Relaxed point defects in Zr4N3 (C2/m)

Each is one defect in a periodic cell, named by the atoms that it adds and removes. Nearby atoms may have rearranged, and its site needn't be the most stable one. Unless it was free, the lattice is the bulk crystal's, which may come from another functional.

One interstitial Mn atom (MnN30Zr40), relaxed in r2SCAN with the lattice free:
71
Lattice="-4.3798 -8.1453 -5.5609 10.852 0 0.0069 -21.704 -16.2905 -0.0139" pbc="T T T"
N -15.237 -17.946 -5.516
N -4.385 -14.657 -5.509
Zr -16.715 -22.802 -4.953
Zr -22.163 -21.199 -4.938
Zr -16.722 -19.549 -4.942
Zr -11.285 -17.934 -4.891
Zr -5.884 -16.301 -4.906
Zr -11.285 -14.669 -4.891
Zr -5.87 -13.054 -4.935
Zr -0.459 -11.404 -4.925
Zr -5.863 -9.801 -4.946
Zr -0.452 -8.156 -4.929
N -18.157 -21.181 -4.215
N -12.765 -19.565 -4.208
N -18.185 -17.927 -4.211
N -12.754 -16.301 -4.17
N -7.333 -14.676 -4.204
N -1.913 -13.038 -4.201
N -7.305 -11.422 -4.208
N -1.97 -9.805 -4.233
N 3.565 -8.156 -4.214
N -1.97 -6.508 -4.233
Zr -14.192 -21.178 -3.523
Zr -19.602 -19.574 -3.538
Zr -14.163 -17.937 -3.509
Zr -8.777 -16.301 -3.543
Zr -14.163 -14.666 -3.509
Zr -8.75 -13.029 -3.531
Zr -3.34 -11.425 -3.516
Zr -8.736 -9.77 -3.534
Zr -3.362 -8.156 -3.535
Zr 2.116 -6.542 -3.527
Mn 0.524 -8.156 -2.789
Zr -17.346 -17.937 -2.089
Zr -6.494 -14.666 -2.082
Zr -11.907 -13.029 -2.061
Zr -6.465 -11.425 -2.069
Zr -1.068 -9.77 -2.051
Zr -1.068 -6.542 -2.051
Zr 4.387 -4.888 -2.062
Zr -1.055 -3.283 -2.054
Zr -11.88 -16.301 -2.049
Zr -6.443 -8.156 -2.05
N -13.324 -17.927 -1.387
N -18.755 -16.302 -1.428
N -13.324 -14.676 -1.387
N -7.892 -13.038 -1.384
N -13.352 -11.422 -1.384
N -7.835 -9.805 -1.352
N -2.518 -8.156 -1.363
N -2.5 -4.89 -1.377
N 2.96 -3.275 -1.377
N 3.017 -6.508 -1.345
Zr -14.773 -16.301 -0.685
Zr -9.372 -14.669 -0.701
Zr -14.787 -13.054 -0.656
Zr -9.346 -11.404 -0.66
Zr -9.353 -8.156 -0.655
Zr 1.506 -4.909 -0.653
Zr 1.48 -1.644 -0.694
Zr -3.942 -9.801 -0.639
Zr -3.942 -6.512 -0.639
Zr 6.917 -3.259 -0.643
N -16.272 -14.657 -0.083
N 5.432 -1.655 -0.069
N -10.846 -13.03 -0.015
N -5.432 -11.428 -0.015
N -5.424 -8.156 -0.022
N -5.432 -4.885 -0.015
N 0.006 -3.282 -0.008
N -0.001 -0.011 -0.001
